Relaxed structures from a DFT study of the Cu vacancy at the top of the slip by 1/6[11-2] on (111) in Cu (Fm-3m)

They can include metastable forms and reference structures, such as a clean host or a free molecule. Learned potentials proposed many of the starting structures, and made any amorphous part.

A guest at one site (Cu131), relaxed in r2SCAN with the slip held:
131
Lattice="7.5852 -4.3793 0 0 8.7586 0 -0.5942 -0.343 22.775" pbc="T T T"
Cu 6.322 -3.649 1.001
Cu 2.528 -1.46 1.001
Cu 5.056 -1.46 1
Cu 1.265 0.73 1.004
Cu 3.792 0.73 1.005
Cu 6.32 0.73 1
Cu 0 2.92 1.001
Cu 2.529 2.919 1.005
Cu 5.057 2.92 1.003
Cu 1.264 5.108 1
Cu 3.792 5.108 1
Cu 0.001 7.299 1.001
Cu 5.056 -2.921 3.065
Cu 1.266 -0.73 3.072
Cu 3.791 -0.731 3.072
Cu 6.318 -0.729 3.066
Cu 0.001 1.461 3.072
Cu 2.53 1.46 3.077
Cu 5.057 1.462 3.074
Cu 1.263 3.648 3.072
Cu 3.794 3.649 3.074
Cu 6.324 3.651 3.068
Cu -0.001 5.839 3.065
Cu 2.528 5.836 3.066
Cu 3.79 -2.197 5.133
Cu 6.318 -2.188 5.132
Cu 0.004 0.002 5.138
Cu 2.529 0.001 5.146
Cu 5.054 0.001 5.135
Cu 1.265 2.19 5.146
Cu 3.794 2.191 5.149
Cu 6.325 2.195 5.139
Cu -0.008 4.38 5.133
Cu 2.528 4.376 5.135
Cu 5.063 4.38 5.139
Cu 1.264 6.565 5.132
Cu 6.333 -3.646 7.206
Cu 2.527 -1.457 7.199
Cu 5.051 -1.461 7.193
Cu 1.281 0.74 7.224
Cu 3.778 0.738 7.221
Cu 6.31 0.735 7.203
Cu 0.002 2.916 7.199
Cu 2.528 2.903 7.221
Cu 5.054 2.918 7.213
Cu 1.261 5.105 7.193
Cu 3.792 5.097 7.203
Cu 0.009 7.308 7.206
Cu 3.793 -0.731 9.241
Cu 1.263 3.65 9.241
Cu 5.062 -2.93 9.261
Cu 1.291 -0.696 9.269
Cu 6.32 -0.732 9.257
Cu 0.042 1.466 9.269
Cu 5.016 1.454 9.269
Cu 3.767 3.617 9.269
Cu 6.323 3.651 9.273
Cu -0.006 5.848 9.261
Cu 2.526 5.84 9.257
Cu 3.184 0.416 11.295
Cu 1.953 2.55 11.295
Cu 4.457 -1.793 11.367
Cu 7 -1.807 11.374
Cu 0.652 0.377 11.391
Cu 5.72 0.386 11.37
Cu 4.478 2.585 11.387
Cu 6.994 2.57 11.39
Cu 0.676 4.756 11.367
Cu 3.195 4.761 11.37
Cu 5.723 4.772 11.39
Cu 1.935 6.966 11.374
Cu 3.197 -1.062 13.426
Cu 5.731 -1.076 13.438
Cu 1.938 1.119 13.409
Cu 4.459 1.114 13.424
Cu 6.994 1.109 13.439
Cu 0.679 3.3 13.426
Cu 3.194 3.305 13.424
Cu 1.934 5.501 13.438
Cu 4.457 5.502 13.439
Cu 6.988 -3.264 13.453
Cu 5.728 3.307 13.453
Cu 0.668 7.683 13.453
Cu 5.726 -2.533 15.51
Cu 1.935 -0.339 15.499
Cu 4.464 -0.343 15.497
Cu 6.995 -0.347 15.503
Cu 0.674 1.845 15.499
Cu 3.198 1.846 15.492
Cu 5.726 1.842 15.503
Cu 1.935 4.038 15.497
Cu 4.458 4.038 15.503
Cu 6.989 4.035 15.516
Cu 0.669 6.225 15.51
Cu 3.197 6.232 15.503
Cu 4.462 -1.802 17.572
Cu 6.993 -1.804 17.571
Cu 0.671 0.387 17.572
Cu 3.2 0.388 17.567
Cu 5.728 0.385 17.57
Cu 1.936 2.577 17.567
Cu 4.462 2.576 17.568
Cu 6.989 2.575 17.575
Cu 0.671 4.765 17.572
Cu 3.197 4.768 17.57
Cu 5.725 4.765 17.575
Cu 1.934 6.958 17.571
Cu 6.991 -3.263 19.64
Cu 3.198 -1.072 19.639
Cu 5.727 -1.073 19.64
Cu 1.935 1.117 19.639
Cu 4.463 1.117 19.638
Cu 6.991 1.116 19.64
Cu 0.671 3.306 19.639
Cu 3.199 3.307 19.638
Cu 5.726 3.306 19.642
Cu 1.934 5.496 19.64
Cu 4.462 5.496 19.64
Cu 0.67 7.686 19.64
Cu 5.726 -2.533 21.708
Cu 1.934 -0.343 21.708
Cu 4.462 -0.343 21.708
Cu 6.991 -0.343 21.708
Cu 0.671 1.847 21.708
Cu 3.198 1.847 21.708
Cu 5.727 1.846 21.708
Cu 1.934 4.035 21.708
Cu 4.462 4.037 21.708
Cu 6.992 4.037 21.708
Cu 0.67 6.226 21.708
Cu 3.199 6.226 21.708

A guest at one site (Cu131), relaxed in r2SCAN with the slip held:
131
Lattice="7.5852 -4.3793 0 0 8.7586 0 -0.5942 -0.343 22.775" pbc="T T T"
Cu 6.321 -3.648 1.006
Cu 2.527 -1.461 1.006
Cu 5.055 -1.459 1
Cu 1.264 0.73 1.01
Cu 3.792 0.731 1.006
Cu 6.321 0.73 0.999
Cu -0.002 2.919 1.006
Cu 2.529 2.919 1.006
Cu 5.059 2.921 1.001
Cu 1.264 5.107 1
Cu 3.793 5.109 0.999
Cu 0.002 7.298 1.006
Cu 5.054 -2.915 3.069
Cu 1.264 -0.73 3.08
Cu 3.79 -0.729 3.069
Cu 6.315 -0.729 3.068
Cu 0 1.46 3.08
Cu 2.529 1.46 3.08
Cu 5.06 1.464 3.069
Cu 1.264 3.646 3.069
Cu 3.798 3.65 3.069
Cu 6.324 3.651 3.07
Cu 0.002 5.834 3.069
Cu 2.526 5.834 3.068
Cu 3.785 -2.185 5.133
Cu 6.325 -2.192 5.137
Cu 5.049 0.004 5.133
Cu 3.79 2.188 5.138
Cu 6.329 2.195 5.134
Cu 0 4.37 5.133
Cu 2.528 4.37 5.133
Cu 5.065 4.384 5.134
Cu 1.264 6.573 5.137
Cu 0.015 0.009 5.156
Cu 2.513 0.009 5.155
Cu 1.264 2.172 5.155
Cu 6.346 -3.65 7.193
Cu 5.057 -1.46 7.192
Cu 2.516 -1.439 7.191
Cu 3.768 0.73 7.192
Cu 6.32 0.731 7.192
Cu 0.012 2.898 7.191
Cu 2.516 2.898 7.192
Cu 5.057 2.92 7.194
Cu 1.264 5.11 7.192
Cu 3.793 5.108 7.192
Cu 0.012 7.321 7.193
Cu 1.267 -0.714 9.229
Cu 3.789 -0.729 9.247
Cu 2.509 1.449 9.229
Cu 0.015 1.454 9.229
Cu 1.263 3.646 9.247
Cu 5.066 -2.924 9.253
Cu 6.328 -0.732 9.251
Cu 5.047 1.456 9.253
Cu 3.784 3.643 9.253
Cu 6.327 3.653 9.253
Cu 0.001 5.849 9.253
Cu 2.53 5.846 9.251
Cu 4.465 -1.802 11.371
Cu 6.993 -1.807 11.369
Cu 0.668 0.386 11.358
Cu 3.198 0.388 11.363
Cu 5.73 0.385 11.371
Cu 1.935 2.575 11.363
Cu 4.465 2.578 11.378
Cu 6.986 2.575 11.379
Cu 0.672 4.768 11.371
Cu 3.198 4.769 11.371
Cu 5.724 4.763 11.379
Cu 1.932 6.96 11.369
Cu 6.992 -3.264 13.438
Cu 3.198 -1.072 13.437
Cu 5.729 -1.074 13.44
Cu 1.933 1.116 13.433
Cu 4.462 1.115 13.437
Cu 6.992 1.116 13.443
Cu 0.671 3.306 13.437
Cu 3.196 3.307 13.437
Cu 5.726 3.306 13.447
Cu 1.935 5.498 13.44
Cu 4.463 5.497 13.443
Cu 0.669 7.687 13.438
Cu 5.728 -2.533 15.507
Cu 1.934 -0.343 15.505
Cu 4.463 -0.344 15.506
Cu 6.992 -0.343 15.507
Cu 0.67 1.846 15.505
Cu 3.198 1.846 15.505
Cu 5.726 1.846 15.508
Cu 1.934 4.037 15.506
Cu 4.461 4.036 15.508
Cu 6.991 4.036 15.508
Cu 0.67 6.227 15.507
Cu 3.199 6.227 15.507
Cu 4.463 -1.803 17.576
Cu 6.991 -1.803 17.575
Cu 0.67 0.387 17.574
Cu 3.199 0.387 17.574
Cu 5.727 0.387 17.574
Cu 1.934 2.577 17.574
Cu 4.462 2.576 17.576
Cu 6.991 2.576 17.574
Cu 0.67 4.766 17.576
Cu 3.198 4.766 17.574
Cu 5.726 4.766 17.574
Cu 1.934 6.956 17.575
Cu 6.991 -3.263 19.643
Cu 3.198 -1.073 19.643
Cu 5.727 -1.073 19.643
Cu 1.934 1.117 19.643
Cu 4.463 1.116 19.643
Cu 6.991 1.116 19.643
Cu 0.67 3.306 19.643
Cu 3.198 3.307 19.643
Cu 5.727 3.307 19.642
Cu 1.935 5.496 19.643
Cu 4.462 5.496 19.643
Cu 0.67 7.686 19.643
Cu 5.727 -2.533 21.711
Cu 1.934 -0.343 21.713
Cu 4.462 -0.343 21.71
Cu 6.991 -0.344 21.71
Cu 0.67 1.846 21.713
Cu 3.199 1.847 21.711
Cu 5.728 1.847 21.71
Cu 1.934 4.035 21.71
Cu 4.463 4.037 21.71
Cu 6.992 4.037 21.713
Cu 0.67 6.226 21.711
Cu 3.198 6.226 21.71

A guest at one site (Cu131), relaxed in r2SCAN with the slip held:
131
Lattice="7.5852 -4.3793 0 0 8.7586 0 -0.5942 -0.343 22.775" pbc="T T T"
Cu 6.321 -3.65 1.015
Cu 2.526 -1.459 1.004
Cu 5.052 -1.459 1.004
Cu 1.264 0.73 1.014
Cu 3.796 0.734 1.004
Cu 6.323 0.726 1.004
Cu 0 2.917 1.004
Cu 2.533 2.92 1.004
Cu 5.059 2.921 1.004
Cu 1.262 5.105 1.004
Cu 3.79 5.113 1.004
Cu 0 7.299 1.015
Cu 5.061 -2.922 3.073
Cu 1.249 -0.721 3.09
Cu 3.785 -0.726 3.069
Cu 6.321 -0.738 3.069
Cu 0 1.443 3.09
Cu 2.524 1.457 3.073
Cu 5.064 1.464 3.069
Cu 1.264 3.641 3.069
Cu 3.8 3.653 3.069
Cu 6.336 3.658 3.091
Cu 0 5.844 3.073
Cu 2.521 5.844 3.069
Cu 3.793 -2.19 5.127
Cu 6.333 -2.211 5.127
Cu 2.504 0 5.127
Cu 5.057 0 5.127
Cu 1.252 2.168 5.127
Cu 3.793 2.19 5.127
Cu 6.333 2.211 5.127
Cu 0 4.379 5.127
Cu 2.528 4.379 5.127
Cu 5.081 4.379 5.127
Cu 1.252 6.59 5.127
Cu 6.336 -3.658 7.164
Cu 2.524 -1.457 7.181
Cu 5.064 -1.464 7.185
Cu 1.249 0.721 7.164
Cu 3.785 0.726 7.185
Cu 6.321 0.739 7.186
Cu 0 2.914 7.181
Cu 2.521 2.915 7.185
Cu 5.061 2.922 7.182
Cu 1.264 5.118 7.185
Cu 3.801 5.105 7.186
Cu 0 7.316 7.164
Cu 1.264 -0.73 9.241
Cu 0 1.46 9.241
Cu 6.322 3.65 9.242
Cu 5.059 -2.92 9.252
Cu 3.795 -0.733 9.251
Cu 6.323 -0.725 9.251
Cu 2.526 1.458 9.251
Cu 5.052 1.459 9.252
Cu 3.79 3.646 9.252
Cu 1.263 3.653 9.251
Cu 0 5.841 9.252
Cu 2.533 5.838 9.251
Cu 4.465 -1.803 11.375
Cu 6.991 -1.804 11.37
Cu 0.67 0.387 11.368
Cu 3.198 0.386 11.372
Cu 5.727 0.388 11.376
Cu 1.933 2.577 11.372
Cu 4.462 2.576 11.376
Cu 6.989 2.578 11.371
Cu 0.671 4.768 11.375
Cu 3.2 4.766 11.376
Cu 5.727 4.764 11.371
Cu 1.933 6.957 11.37
Cu 6.991 -3.263 13.44
Cu 3.198 -1.073 13.442
Cu 5.728 -1.073 13.443
Cu 1.934 1.116 13.441
Cu 4.462 1.116 13.442
Cu 6.991 1.117 13.443
Cu 0.67 3.307 13.442
Cu 3.198 3.306 13.442
Cu 5.727 3.306 13.442
Cu 1.935 5.497 13.443
Cu 4.463 5.496 13.443
Cu 0.67 7.686 13.44
Cu 5.727 -2.533 15.51
Cu 1.934 -0.343 15.509
Cu 4.463 -0.343 15.509
Cu 6.991 -0.343 15.511
Cu 0.67 1.847 15.509
Cu 3.198 1.846 15.511
Cu 5.727 1.846 15.509
Cu 1.934 4.036 15.509
Cu 4.462 4.036 15.509
Cu 6.991 4.036 15.509
Cu 0.67 6.226 15.51
Cu 3.199 6.226 15.511
Cu 4.463 -1.802 17.577
Cu 6.991 -1.803 17.577
Cu 0.67 0.387 17.578
Cu 3.199 0.386 17.578
Cu 5.726 0.387 17.577
Cu 1.934 2.577 17.578
Cu 4.463 2.577 17.576
Cu 6.991 2.577 17.577
Cu 0.67 4.766 17.577
Cu 3.198 4.766 17.577
Cu 5.727 4.766 17.577
Cu 1.934 6.956 17.577
Cu 6.991 -3.263 19.648
Cu 3.198 -1.073 19.645
Cu 5.727 -1.073 19.645
Cu 1.934 1.117 19.646
Cu 4.463 1.117 19.645
Cu 6.991 1.117 19.645
Cu 0.67 3.306 19.645
Cu 3.199 3.307 19.645
Cu 5.727 3.307 19.647
Cu 1.934 5.496 19.645
Cu 4.463 5.496 19.645
Cu 0.67 7.686 19.648
Cu 5.726 -2.534 21.716
Cu 1.934 -0.342 21.716
Cu 4.462 -0.343 21.71
Cu 6.991 -0.345 21.711
Cu 0.671 1.846 21.716
Cu 3.2 1.848 21.711
Cu 5.728 1.846 21.716
Cu 1.934 4.036 21.71
Cu 4.463 4.038 21.716
Cu 6.991 4.036 21.719
Cu 0.669 6.225 21.716
Cu 3.197 6.226 21.711

A guest at one site (Cu131), relaxed in r2SCAN with the slip held:
131
Lattice="7.5852 -4.3793 0 0 8.7586 0 -0.5942 -0.343 22.775" pbc="T T T"
Cu 6.346 -3.649 0.997
Cu 5.057 -1.46 0.997
Cu 2.516 -1.438 0.997
Cu 3.768 0.73 0.997
Cu 6.321 0.73 0.997
Cu 0.012 2.898 0.997
Cu 2.516 2.898 0.997
Cu 5.057 2.92 0.997
Cu 1.264 5.109 0.997
Cu 3.793 5.109 0.997
Cu 0.012 7.32 0.997
Cu 1.264 -0.713 3.034
Cu 0.015 1.451 3.034
Cu 2.514 1.451 3.034
Cu 5.064 -2.924 3.056
Cu 3.788 -0.727 3.051
Cu 6.328 -0.734 3.056
Cu 5.049 1.456 3.055
Cu 1.264 3.644 3.051
Cu 3.785 3.645 3.055
Cu 6.325 3.652 3.052
Cu 0 5.848 3.056
Cu 2.528 5.848 3.056
Cu 3.797 -2.19 5.121
Cu 6.323 -2.191 5.12
Cu 0 0 5.11
Cu 2.528 0 5.11
Cu 5.06 -0.004 5.12
Cu 1.264 2.189 5.11
Cu 3.79 2.188 5.12
Cu 6.316 2.189 5.12
Cu 0.002 4.384 5.121
Cu 2.527 4.383 5.12
Cu 5.054 4.375 5.12
Cu 1.264 6.571 5.12
Cu 6.321 -3.651 7.183
Cu 2.53 -1.459 7.183
Cu 5.058 -1.46 7.188
Cu 1.264 0.73 7.179
Cu 3.792 0.728 7.183
Cu 6.321 0.73 7.189
Cu 0.001 2.92 7.183
Cu 2.527 2.92 7.183
Cu 5.055 2.919 7.188
Cu 1.264 5.111 7.188
Cu 3.793 5.109 7.189
Cu -0.001 7.299 7.183
Cu 5.057 -2.92 9.255
Cu 1.264 -0.73 9.252
Cu 3.793 -0.73 9.254
Cu 6.322 -0.73 9.255
Cu 0 1.46 9.252
Cu 2.528 1.46 9.252
Cu 5.056 1.459 9.255
Cu 1.264 3.649 9.254
Cu 3.792 3.649 9.255
Cu 6.321 3.649 9.254
Cu 0 5.84 9.255
Cu 2.529 5.84 9.255
Cu 4.463 -1.803 11.379
Cu 6.991 -1.803 11.378
Cu 0.67 0.387 11.377
Cu 3.198 0.387 11.378
Cu 5.727 0.387 11.378
Cu 1.934 2.576 11.378
Cu 4.462 2.576 11.38
Cu 6.991 2.576 11.378
Cu 0.67 4.766 11.379
Cu 3.198 4.766 11.378
Cu 5.727 4.766 11.378
Cu 1.934 6.956 11.378
Cu 6.991 -3.263 13.447
Cu 3.198 -1.073 13.447
Cu 5.727 -1.073 13.448
Cu 1.934 1.117 13.448
Cu 4.463 1.116 13.448
Cu 6.991 1.117 13.448
Cu 0.67 3.306 13.447
Cu 3.198 3.307 13.448
Cu 5.727 3.307 13.447
Cu 1.935 5.496 13.448
Cu 4.462 5.496 13.448
Cu 0.67 7.686 13.447
Cu 5.727 -2.533 15.515
Cu 1.934 -0.343 15.517
Cu 4.462 -0.343 15.515
Cu 6.991 -0.344 15.515
Cu 0.67 1.846 15.517
Cu 3.198 1.847 15.516
Cu 5.727 1.847 15.514
Cu 1.934 4.036 15.515
Cu 4.463 4.037 15.514
Cu 6.991 4.036 15.517
Cu 0.67 6.226 15.515
Cu 3.198 6.226 15.515
Cu 4.461 -1.802 17.58
Cu 6.99 -1.804 17.585
Cu 0.67 0.387 17.588
Cu 3.198 0.388 17.585
Cu 5.727 0.387 17.579
Cu 1.935 2.576 17.585
Cu 4.464 2.577 17.58
Cu 6.992 2.576 17.585
Cu 0.67 4.765 17.58
Cu 3.198 4.766 17.579
Cu 5.727 4.767 17.585
Cu 1.933 6.955 17.585
Cu 3.196 -1.072 19.648
Cu 5.722 -1.072 19.648
Cu 4.466 1.121 19.648
Cu 6.993 1.112 19.648
Cu 0.67 3.304 19.648
Cu 3.203 3.307 19.648
Cu 5.729 3.308 19.649
Cu 1.932 5.491 19.648
Cu 4.46 5.5 19.648
Cu 6.991 -3.263 19.659
Cu 1.934 1.117 19.659
Cu 0.67 7.686 19.659
Cu 5.731 -2.535 21.717
Cu 6.991 -0.352 21.713
Cu 1.919 -0.335 21.734
Cu 4.455 -0.339 21.713
Cu 0.67 1.829 21.734
Cu 3.194 1.844 21.717
Cu 5.734 1.851 21.713
Cu 1.934 4.028 21.713
Cu 4.47 4.04 21.713
Cu 7.006 4.045 21.735
Cu 0.67 6.231 21.717
Cu 3.191 6.23 21.713

A guest at one site (Cu131), relaxed in r2SCAN with the slip held:
131
Lattice="7.5852 -4.3793 0 0 8.7586 0 -0.5942 -0.343 22.775" pbc="T T T"
Cu 6.314 -3.654 0.99
Cu 2.529 -1.451 0.99
Cu 5.057 -1.451 0.99
Cu 1.268 0.732 0.986
Cu 3.793 0.747 0.969
Cu 6.317 0.732 0.986
Cu 0.008 2.915 0.99
Cu 2.543 2.911 0.969
Cu 5.042 2.911 0.969
Cu 1.271 5.105 0.99
Cu 3.792 5.104 0.986
Cu -0.008 7.295 0.99
Cu 2.528 1.46 3.045
Cu 5.056 1.46 3.045
Cu 3.793 3.649 3.045
Cu 5.055 -2.915 3.055
Cu 1.259 -0.731 3.055
Cu 3.793 -0.727 3.055
Cu 6.326 -0.731 3.055
Cu -0.003 1.456 3.055
Cu 1.266 3.648 3.055
Cu 6.319 3.648 3.055
Cu 0.003 5.835 3.055
Cu 2.53 5.844 3.055
Cu 3.793 -2.188 5.123
Cu 6.321 -2.19 5.124
Cu -0.002 -0.001 5.123
Cu 2.527 0.001 5.118
Cu 5.058 0.001 5.118
Cu 1.264 2.188 5.118
Cu 3.792 2.19 5.115
Cu 6.321 2.188 5.118
Cu 0.001 4.379 5.123
Cu 2.53 4.38 5.118
Cu 5.055 4.38 5.118
Cu 1.264 6.569 5.124
Cu 6.32 -3.65 7.189
Cu 2.529 -1.459 7.188
Cu 5.057 -1.459 7.188
Cu 1.264 0.73 7.187
Cu 3.793 0.73 7.186
Cu 6.321 0.73 7.188
Cu 0.001 2.919 7.188
Cu 2.529 2.919 7.186
Cu 5.056 2.919 7.186
Cu 1.265 5.109 7.188
Cu 3.793 5.109 7.188
Cu -0.001 7.298 7.189
Cu 5.057 -2.919 9.257
Cu 1.264 -0.73 9.257
Cu 3.793 -0.73 9.257
Cu 6.321 -0.73 9.257
Cu 0 1.46 9.257
Cu 2.529 1.46 9.257
Cu 5.056 1.46 9.257
Cu 1.265 3.65 9.257
Cu 3.792 3.649 9.257
Cu 6.321 3.649 9.258
Cu 0 5.839 9.257
Cu 2.528 5.839 9.257
Cu 4.463 -1.803 11.381
Cu 6.991 -1.803 11.381
Cu 0.67 0.387 11.38
Cu 3.199 0.387 11.381
Cu 5.726 0.387 11.381
Cu 1.935 2.576 11.381
Cu 4.462 2.576 11.382
Cu 6.991 2.576 11.381
Cu 0.67 4.766 11.381
Cu 3.198 4.766 11.381
Cu 5.727 4.767 11.381
Cu 1.934 6.956 11.381
Cu 6.992 -3.262 13.45
Cu 5.726 -1.073 13.45
Cu 6.99 1.117 13.45
Cu 1.934 5.495 13.45
Cu 4.462 5.495 13.45
Cu 0.671 7.686 13.45
Cu 3.198 -1.073 13.45
Cu 1.935 1.117 13.452
Cu 4.462 1.117 13.453
Cu 0.67 3.306 13.45
Cu 3.198 3.306 13.453
Cu 5.727 3.306 13.451
Cu 5.727 -2.533 15.514
Cu 1.936 -0.343 15.52
Cu 4.461 -0.344 15.52
Cu 6.99 -0.342 15.515
Cu 0.67 1.848 15.52
Cu 3.199 1.847 15.523
Cu 5.727 1.848 15.52
Cu 1.933 4.035 15.52
Cu 4.464 4.036 15.52
Cu 6.993 4.037 15.515
Cu 0.67 6.226 15.514
Cu 3.198 6.224 15.515
Cu 4.461 -1.807 17.583
Cu 6.988 -1.799 17.583
Cu 0.672 0.388 17.583
Cu 3.198 0.387 17.594
Cu 5.725 0.388 17.583
Cu 1.935 2.576 17.594
Cu 4.462 2.576 17.593
Cu 6.994 2.58 17.583
Cu 0.665 4.767 17.583
Cu 3.198 4.764 17.583
Cu 5.732 4.767 17.583
Cu 1.936 6.951 17.583
Cu 6.999 -3.259 19.648
Cu 5.72 -1.068 19.648
Cu 6.983 1.121 19.648
Cu 1.934 5.487 19.648
Cu 4.462 5.487 19.648
Cu 0.677 7.69 19.648
Cu 3.199 -1.068 19.652
Cu 1.949 1.125 19.669
Cu 4.448 1.125 19.669
Cu 0.674 3.304 19.652
Cu 3.198 3.289 19.669
Cu 5.723 3.304 19.652
Cu 5.727 -2.533 21.707
Cu 1.947 -0.322 21.707
Cu 4.45 -0.322 21.707
Cu 6.991 -0.343 21.707
Cu 0.695 1.847 21.707
Cu 5.702 1.846 21.706
Cu 1.947 4.015 21.707
Cu 4.45 4.015 21.706
Cu 6.991 4.036 21.707
Cu 0.67 6.226 21.707
Cu 3.198 6.226 21.707
